Computed properties of Hf2OsAl3 (P63/mmc)

Hf2OsAl3 was derived from Hf2RuAl3 (P63/mmc; itself a constructed crystal) by replacing Ru by Os.

Method
Our DFT code relaxed the cell in r2SCAN, with our DFT code's soft PAW datasets, plane waves to 500 eV, Gaussian smearing of 0.1 eV. A copy was also relaxed with the hybrid HSE06 (our DFT code), PBEsol (our DFT code) and the machine-learned potential MACE-MPA-0.

Computing times, on virtual CPUs of a shared AMD EPYC server
Method | k-points | One run
r2SCAN (our DFT code) | 7×7×4 | 59 s on 1 CPU
r2SCAN (VASP) | 7×7×4 | not given
PBEsol (our DFT code) | 7×7×4 | 37 s on 1 CPU
r2SCAN+SOC (VASP) | 7×7×4 | not given
rSCAN (VASP) | 7×7×4 | not given
HSE06 (our DFT code) | 7×7×4 | 47 s on 8 CPUs
MACE-MPA-0 | n/a | under 1 s on 1 CPU
One run is the wall time to compute the 12-atom cell from scratch, at fixed geometry with those k-points, plus any analysis of its bands, orbitals and charges, which differs between methods.

HSE06 tends to make a metal's bands too wide and its moments too large, so a GGA is often nearer to measurement. The density of states is a broadened average over interpolated bands, and can be 20% or more from the value at the Fermi level itself.

Structure
data_Hf2OsAl3
_symmetry_space_group_name_H-M 'P63/mmc'
_symmetry_Int_Tables_number 194
_cell_length_a 5.214
_cell_length_b 5.214
_cell_length_c 8.496
_cell_angle_alpha 90
_cell_angle_beta 90
_cell_angle_gamma 120
loop_
_atom_site_label
_atom_site_fract_x
_atom_site_fract_y
_atom_site_fract_z
Al1 0.3336 0.1668 0.25
Os1 0 0 0
Hf1 0.3333 0.6667 0.0558

Properties
Property | r2SCAN | HSE06 | PBEsol | MACE-MPA-0
Formation energy (eV/atom) | −0.643 | −0.651 | −0.557 | −0.570
Volume per atom (Å³) | 16.67 | 16.69 | 16.47 | 16.82
Bulk modulus (GPa) | 166 | 166 | 163 | 169
Density of states within 0.4 eV of E_F (states/eV per atom) | 0.58 | 0.46 | 0.64 | n/a
Shear modulus (GPa) | 106 | 104 | 101 | 72
Debye temperature from elasticity (K) | 411 | 409 | 401 | 344
Highest phonon at Γ (cm⁻¹) | n/a | 510 | 512 | 425

It has no band gap in r2SCAN. It has none in HSE06 either.

Stability
At 0 K, PBEsol finds no imaginary vibration at the zone centre, though MACE-MPA-0 finds it unstable, with imaginary vibration in a supercell of 48 atoms (down to 25i cm⁻¹).